Relaxed structures from a DFT study of one Cd atom on free-standing pristine monolayer h-BN

They can include metastable forms and reference structures, such as a clean host or a free molecule. Learned potentials proposed many of the starting structures, and made any amorphous part.

A slab (B36CdN36), relaxed in r2SCAN+rVV10:
73
Lattice="14.9964 0 0 -7.4982 12.9873 0 0 0 14" pbc="T T F"
N 1.248 0.721 5.335
N 13.745 0.721 5.343
B -0.002 1.443 5.342
N 7.496 11.544 5.343
B -6.25 12.265 5.342
B 6.246 12.265 5.35
N 3.747 0.721 5.359
N 6.246 0.721 5.373
N 8.746 0.721 5.379
N 11.245 0.721 5.372
B 2.498 1.443 5.35
B 4.997 1.443 5.366
B 7.496 1.442 5.375
B 9.995 1.443 5.376
B 12.494 1.443 5.361
N -0.002 2.885 5.356
N 2.497 2.885 5.359
N 4.997 2.885 5.366
N 7.496 2.885 5.371
N 9.995 2.885 5.373
N 12.495 2.885 5.367
B -1.252 3.607 5.366
B 1.248 3.607 5.362
B 3.747 3.607 5.365
B 6.247 3.607 5.369
B 8.746 3.607 5.372
B 11.245 3.607 5.372
N -1.252 5.05 5.374
N 1.248 5.05 5.373
N 3.747 5.05 5.372
N 6.246 5.05 5.37
N 8.746 5.05 5.372
N 11.245 5.05 5.374
B -2.502 5.771 5.377
B -0.002 5.771 5.377
B 2.497 5.771 5.376
B 4.997 5.771 5.374
B 7.496 5.771 5.372
B 9.995 5.771 5.374
N -2.502 7.214 5.38
N -0.002 7.214 5.384
N 2.497 7.214 5.383
N 4.997 7.214 5.378
N 7.496 7.214 5.372
N 9.995 7.214 5.374
B -3.751 7.936 5.376
B -1.252 7.936 5.383
B 1.248 7.936 5.386
B 3.747 7.936 5.382
B 6.246 7.936 5.374
B 8.746 7.936 5.371
N -3.751 9.379 5.374
N -1.252 9.379 5.384
N 1.248 9.379 5.389
N 3.747 9.379 5.384
N 6.246 9.379 5.371
N 8.746 9.379 5.366
B -5.001 10.1 5.366
B -2.502 10.101 5.378
B -0.002 10.101 5.386
B 2.497 10.101 5.387
B 4.997 10.1 5.375
B 7.496 10.1 5.361
N -5.001 11.544 5.356
N -2.502 11.544 5.373
N -0.002 11.544 5.384
N 2.497 11.544 5.385
N 4.997 11.544 5.368
B -3.751 12.265 5.363
B -1.252 12.265 5.377
B 1.248 12.265 5.384
B 3.747 12.265 5.376
Cd 0.061 0.05 8.665

A slab (B36CdN36), relaxed in r2SCAN+rVV10:
73
Lattice="14.9964 0 0 -7.4982 12.9873 0 0 0 14" pbc="T T F"
N 1.25 0.704 5.34
N 3.75 0.704 5.347
N 6.249 0.704 5.333
N 8.748 0.704 5.328
N 11.248 0.704 5.335
N 13.747 0.704 5.333
B 0.001 1.427 5.338
B 2.501 1.426 5.345
B 5 1.426 5.338
B 7.499 1.426 5.328
B 9.998 1.426 5.331
B 12.497 1.426 5.337
N 0.001 2.869 5.345
N 2.5 2.869 5.345
N 4.999 2.869 5.334
N 7.499 2.869 5.325
N 9.998 2.869 5.33
N 12.497 2.869 5.34
B -1.249 3.59 5.345
B 1.25 3.59 5.347
B 3.75 3.59 5.34
B 6.249 3.59 5.331
B 8.748 3.59 5.33
B 11.248 3.59 5.338
N -1.249 5.033 5.349
N 1.25 5.033 5.348
N 3.75 5.033 5.342
N 6.249 5.033 5.336
N 8.748 5.033 5.337
N 11.248 5.033 5.344
B 0.001 5.755 5.349
B 2.5 5.755 5.346
B 4.999 5.755 5.342
B 7.499 5.755 5.341
B 9.998 5.755 5.346
N 0.001 7.198 5.35
N 2.5 7.198 5.347
N 4.999 7.198 5.349
B 1.25 7.919 5.348
B 3.75 7.919 5.349
N 1.25 9.362 5.345
B 0 10.084 5.345
B 2.5 10.084 5.345
N 0 11.527 5.339
N 2.5 11.527 5.34
N 4.999 11.527 5.346
N 7.499 11.527 5.345
B -6.247 12.248 5.348
B -1.249 12.249 5.341
B 1.25 12.249 5.335
B 3.749 12.249 5.341
B 6.248 12.248 5.341
B -2.499 5.755 5.35
N -2.499 7.198 5.355
N 7.499 7.198 5.353
N 9.998 7.198 5.357
B -3.749 7.919 5.359
B -1.249 7.919 5.353
B 6.249 7.919 5.354
B 8.748 7.919 5.359
N -3.749 9.362 5.363
N -1.249 9.362 5.352
N 3.75 9.362 5.35
N 6.249 9.362 5.358
N 8.748 9.362 5.365
B -4.998 10.084 5.364
B -2.499 10.084 5.356
B 4.999 10.084 5.353
B 7.499 10.083 5.358
N -4.998 11.527 5.359
N -2.499 11.527 5.352
B -3.748 12.249 5.354
Cd 7.46 12.96 8.675

A slab (B36CdN36), relaxed in r2SCAN+rVV10:
73
Lattice="14.9964 0 0 -7.4982 12.9873 0 0 0 14" pbc="T T F"
N 1.232 0.712 5.336
N 3.731 0.712 5.342
N 6.231 0.712 5.341
N 8.73 0.712 5.343
B -0.019 1.433 5.339
B 2.482 1.433 5.339
B 4.981 1.434 5.346
B 7.48 1.434 5.342
B 9.98 1.434 5.343
B 12.479 1.434 5.348
N -0.018 2.877 5.335
N 2.482 2.877 5.343
N 7.48 2.877 5.344
N 9.98 2.877 5.338
N 12.479 2.877 5.339
B -1.268 3.599 5.34
B 1.232 3.599 5.346
B 8.73 3.598 5.341
B 11.229 3.598 5.337
N -1.268 5.041 5.344
N 8.73 5.041 5.342
N 11.229 5.041 5.335
B -2.518 5.763 5.339
B 9.98 5.763 5.338
N -2.517 7.206 5.339
N 9.98 7.206 5.34
B -3.767 7.927 5.338
B -1.268 7.927 5.348
N -3.767 9.37 5.339
N -1.268 9.37 5.345
B -5.017 10.091 5.347
B -2.517 10.092 5.34
N -5.017 11.535 5.346
N -2.517 11.535 5.339
N -0.018 11.535 5.347
B -6.266 12.255 5.349
B -3.767 12.256 5.342
B -1.268 12.256 5.341
N 11.229 0.712 5.351
N 13.729 0.712 5.351
N 4.981 2.877 5.355
B 3.732 3.599 5.358
B 6.231 3.598 5.355
N 1.232 5.041 5.362
N 3.731 5.041 5.374
N 6.231 5.041 5.365
B -0.018 5.763 5.357
B 2.482 5.763 5.375
B 4.981 5.763 5.377
B 7.48 5.763 5.357
N -0.018 7.206 5.361
N 2.481 7.206 5.383
N 4.981 7.206 5.386
N 7.48 7.206 5.364
B 1.232 7.927 5.373
B 3.731 7.927 5.387
B 6.231 7.927 5.379
B 8.73 7.927 5.353
N 1.232 9.37 5.369
N 3.731 9.37 5.387
N 6.231 9.37 5.381
N 8.73 9.37 5.356
B -0.018 10.092 5.354
B 2.482 10.092 5.375
B 4.981 10.092 5.383
B 7.48 10.092 5.368
N 2.482 11.535 5.364
N 4.981 11.535 5.374
N 7.48 11.535 5.363
B 1.232 12.256 5.351
B 3.731 12.256 5.364
B 6.231 12.256 5.364
Cd 1.195 2.128 8.665

A slab (B36CdN36), relaxed in r2SCAN+rVV10:
73
Lattice="14.9964 0 0 -7.4982 12.9873 0 0 0 14" pbc="T T F"
N 1.258 0.722 5.341
N 11.256 0.722 5.338
N 13.755 0.722 5.322
B 0.008 1.444 5.334
B 10.006 1.444 5.347
B 12.504 1.444 5.335
N 0.008 2.887 5.348
N 12.505 2.886 5.348
N 5.007 11.545 5.349
B 3.757 12.266 5.346
B 6.257 12.266 5.341
N 3.757 0.722 5.374
N 6.257 0.722 5.37
N 8.756 0.722 5.353
B 2.509 1.444 5.363
B 5.007 1.444 5.374
B 7.506 1.444 5.362
N 2.508 2.886 5.373
N 5.007 2.887 5.377
N 7.506 2.887 5.363
N 10.006 2.887 5.352
B -1.242 3.608 5.358
B 1.258 3.608 5.37
B 3.758 3.608 5.381
B 6.257 3.608 5.373
B 8.756 3.608 5.362
B 11.255 3.608 5.357
N -1.241 5.051 5.377
N 1.258 5.051 5.385
N 3.757 5.051 5.387
N 6.257 5.051 5.378
N 8.756 5.051 5.371
N 11.256 5.051 5.372
B -2.491 5.773 5.381
B 0.008 5.773 5.386
B 2.508 5.773 5.389
B 5.007 5.773 5.384
B 7.506 5.773 5.377
B 10.006 5.773 5.377
N -2.491 7.216 5.392
N 0.008 7.215 5.393
N 2.508 7.216 5.389
N 5.007 7.216 5.383
N 7.506 7.216 5.381
N 10.006 7.216 5.386
B -3.741 7.937 5.391
B -1.242 7.937 5.393
B 1.258 7.937 5.389
B 3.757 7.937 5.383
B 6.257 7.937 5.38
B 8.756 7.937 5.384
N -3.741 9.38 5.392
N -1.242 9.38 5.391
N 1.258 9.38 5.381
N 3.757 9.38 5.373
N 6.257 9.38 5.373
N 8.756 9.38 5.383
B -4.991 10.102 5.385
B -2.491 10.102 5.39
B 0.008 10.102 5.382
B 2.508 10.102 5.37
B 5.007 10.102 5.365
B 7.506 10.101 5.372
N -4.991 11.545 5.376
N -2.491 11.545 5.384
N 0.008 11.545 5.372
N 2.508 11.545 5.356
N 7.506 11.545 5.357
B -6.24 12.266 5.357
B -3.741 12.266 5.378
B -1.241 12.266 5.375
B 1.258 12.266 5.36
Cd -0.065 1.052 8.678
